Computed properties of Ba4BiAsO8 (Cmmm)

Ba4BiAsO8 was built from Ba4BiSbO8 (Cmmm; itself a constructed crystal) by replacing Sb by As.

Our DFT code relaxed the cell in r2SCAN, with our DFT code's soft PAW datasets, plane waves to 500 eV, Gaussian smearing of 0.02 eV. That geometry also served for G0W0@r2SCAN (VASP). A copy was also relaxed with PBEsol (our DFT code).

Computing times, on virtual CPUs of a shared AMD EPYC server
Method | k-points | One run
r2SCAN (our DFT code) | 4×4×4 | 44 s on 1 CPU
PBEsol (our DFT code) | 4×4×4 | 30 s on 1 CPU
r2SCANh (our DFT code) | 3×3×2 | 78 s on 1 CPU
HSE06 (VASP) | 3×3×2 | not given
G0W0@r2SCAN (VASP) | 2×2×2 | not given
evGW0@PBEsol (VASP) | 2×2×2 | not given
One run is the wall time to compute the 14-atom cell from scratch, at fixed geometry with those k-points, plus any analysis of its bands, orbitals and charges, which differs between methods.

The G0W0@r2SCAN gap is rough, as its basis and k-mesh aren't fully converged. Spin-orbit coupling is left out of the properties listed below, though the crystal holds Bi.

The crystal is orthorhombic (Cmmm). Its primitive cell in extended XYZ format, in Å:
14
Lattice="2.9288 -6.7517 0 2.9288 6.7517 0 0 0 5.9252" pbc="T T T"
O 2.929 -4.442 0
O 2.929 4.442 0
O 2.929 -1.906 2.963
O 2.929 1.906 2.963
O 1.601 0 1.664
O 4.257 0 4.261
O 4.257 0 1.664
O 1.601 0 4.261
As 2.929 0 2.963
Ba 2.929 -1.935 0
Ba 2.929 1.935 0
Ba 2.929 -4.763 2.963
Ba 2.929 4.763 2.963
Bi 0 0 0

Property | Method and value
Band gap (eV) | r2SCAN gives 1.97, G0W0@r2SCAN gives 2.98, PBEsol gives 1.46
Formation energy (eV/atom) | r2SCAN gives −2.335, PBEsol gives −2.228
Volume per atom (Å³) | r2SCAN gives 16.74, PBEsol gives 16.43
Harmonic-mean electron mass (m_e) | r2SCAN gives 0.524, PBEsol gives 0.509

In r2SCAN the gap is indirect; the valence edge is mainly O p and Bi s; the conduction edge is mainly O p, Bi p and As s. The self-consistent evGW0@PBEsol in the program VASP gives a band gap of 2.90 eV.

At 0 K, r2SCAN finds no imaginary vibration at the zone centre, though PBEsol finds it unstable, with imaginary vibration at the zone centre (down to 56i cm⁻¹).